Relaxed crystal structures

ReGa3 (P42/mnm), relaxed in r2SCAN:
{"group": "P4_2/mnm", "cell": {"a": 6.467, "c": 7.037}, "sites": [["Re", "4f", 0.1433, 0.1433, 0], ["Ga", "4c", 0, 0.5, 0], ["Ga", "8j", 0.3333, 0.3333, 0.2561]]}

MoFeGa6 (Pmn21), relaxed in r2SCAN:
{"group": "Pmn2_1", "cell": {"a": 7.071, "b": 6.299, "c": 6.391}, "sites": [["Mo", "2a", 0, 0.881, 0.14], ["Fe", "2a", 0, 0.6015, 0.8542], ["Ga", "2a", 0, 0.2517, 0.9971], ["Ga", "2a", 0, 0.7304, 0.5067], ["Ga", "4b", 0.2551, 0.0901, 0.3361], ["Ga", "4b", 0.2532, 0.42, 0.6722]]}

MoRuGa6 (Cmmm), relaxed in r2SCAN:
{"group": "Cmmm", "cell": {"a": 9.069, "b": 9.28, "c": 7.043}, "sites": [["Mo", "4g", 0.1371, 0, 0], ["Ru", "4j", 0, 0.343, 0.5], ["Ga", "4e", 0.25, 0.25, 0], ["Ga", "4f", 0.25, 0.25, 0.5], ["Ga", "8o", 0.3426, 0, 0.267], ["Ga", "8n", 0, 0.1679, 0.2474]]}

MoReGa5Ge (Cmmm), relaxed in r2SCAN:
{"group": "Cmmm", "cell": {"a": 9.17, "b": 9.076, "c": 7.222}, "sites": [["Mo", "4g", 0.1438, 0, 0], ["Re", "4j", 0, 0.3563, 0.5], ["Ge", "4e", 0.25, 0.25, 0], ["Ga", "4f", 0.25, 0.25, 0.5], ["Ga", "8o", 0.3335, 0, 0.2611], ["Ga", "8n", 0, 0.1691, 0.2464]]}

ReGa2Al (P42/mnm), relaxed in r2SCAN:
{"group": "P4_2/mnm", "cell": {"a": 6.498, "c": 6.964}, "sites": [["Re", "4f", 0.1427, 0.1427, 0], ["Al", "4c", 0, 0.5, 0], ["Ga", "8j", 0.3333, 0.3333, 0.2553]]}

ZrVGa (Cmcm), relaxed in r2SCAN:
{"group": "Cmcm", "cell": {"a": 4.983, "b": 9.3, "c": 8.699}, "sites": [["Zr", "8f", 0, 0.3419, 0.066], ["Ga", "4a", 0, 0, 0], ["Ga", "4c", 0, 0.8245, 0.25], ["V", "8g", 0.2687, 0.0787, 0.25]]}

Ti2V3Ga3 (I4/m), relaxed in r2SCAN:
{"group": "I4/m", "cell": {"a": 9.917, "c": 4.888}, "sites": [["V", "4d", 0, 0.5, 0.25], ["Ga", "4e", 0, 0, 0.2493], ["Ga", "8h", 0.1631, 0.6631, 0], ["Ti", "8h", 0.0793, 0.2276, 0], ["V", "8h", 0.5757, 0.2771, 0]]}

Ti4ReGa3 (I4/mcm), relaxed in PBE:
{"group": "I4/mcm", "cell": {"a": 10.01, "c": 5.083}, "sites": [["Re", "4b", 0, 0.5, 0.25], ["Ga", "4a", 0, 0, 0.25], ["Ga", "8h", 0.1632, 0.6632, 0], ["Ti", "16k", 0.0775, 0.2269, 0]]}

Zr4ReGa3 (I4/mcm), relaxed in PBE:
{"group": "I4/mcm", "cell": {"a": 10.611, "c": 5.289}, "sites": [["Re", "4b", 0, 0.5, 0.25], ["Ga", "4a", 0, 0, 0.25], ["Ga", "8h", 0.1538, 0.6538, 0], ["Zr", "16k", 0.0814, 0.2236, 0]]}

Ti2Nb3Ga3 (I4/m), relaxed in r2SCAN:
{"group": "I4/m", "cell": {"a": 10.251, "c": 5.039}, "sites": [["Nb", "4d", 0, 0.5, 0.25], ["Ga", "4e", 0, 0, 0.2463], ["Ga", "8h", 0.1648, 0.6669, 0], ["Ti", "8h", 0.0754, 0.2207, 0], ["Nb", "8h", 0.5773, 0.2803, 0]]}

Sc3Re2Ga3 (P63/mcm), relaxed in PBE:
{"group": "P6_3/mcm", "cell": {"a": 7.812, "c": 5.283}, "sites": [["Re", "4d", "1/3", "2/3", 0], ["Sc", "6g", 0.2485, 0, 0.25], ["Ga", "6g", 0.5988, 0, 0.25]]}

TiVGa (Cmcm), relaxed in PBE:
{"group": "Cmcm", "cell": {"a": 4.809, "b": 9.078, "c": 8.432}, "sites": [["Ti", "8f", 0, 0.3446, 0.066], ["Ga", "4a", 0, 0, 0], ["Ga", "4c", 0, 0.8277, 0.25], ["V", "8g", 0.2688, 0.0815, 0.25]]}

HfTiV2Ga2 (Amm2), relaxed in r2SCAN:
{"group": "Amm2", "cell": {"a": 8.494, "b": 4.877, "c": 9.124}, "sites": [["Hf", "4c", 0.1877, 0, 0.342], ["Ti", "4c", 0.3203, 0, 0.654], ["Ga", "4c", 0.2506, 0, 0.0076], ["Ga", "2a", 0, 0, 0.8331], ["Ga", "2b", 0.5, 0, 0.1766], ["V", "4d", 0, 0.2697, 0.0866], ["V", "4e", 0.5, 0.2663, 0.9226]]}
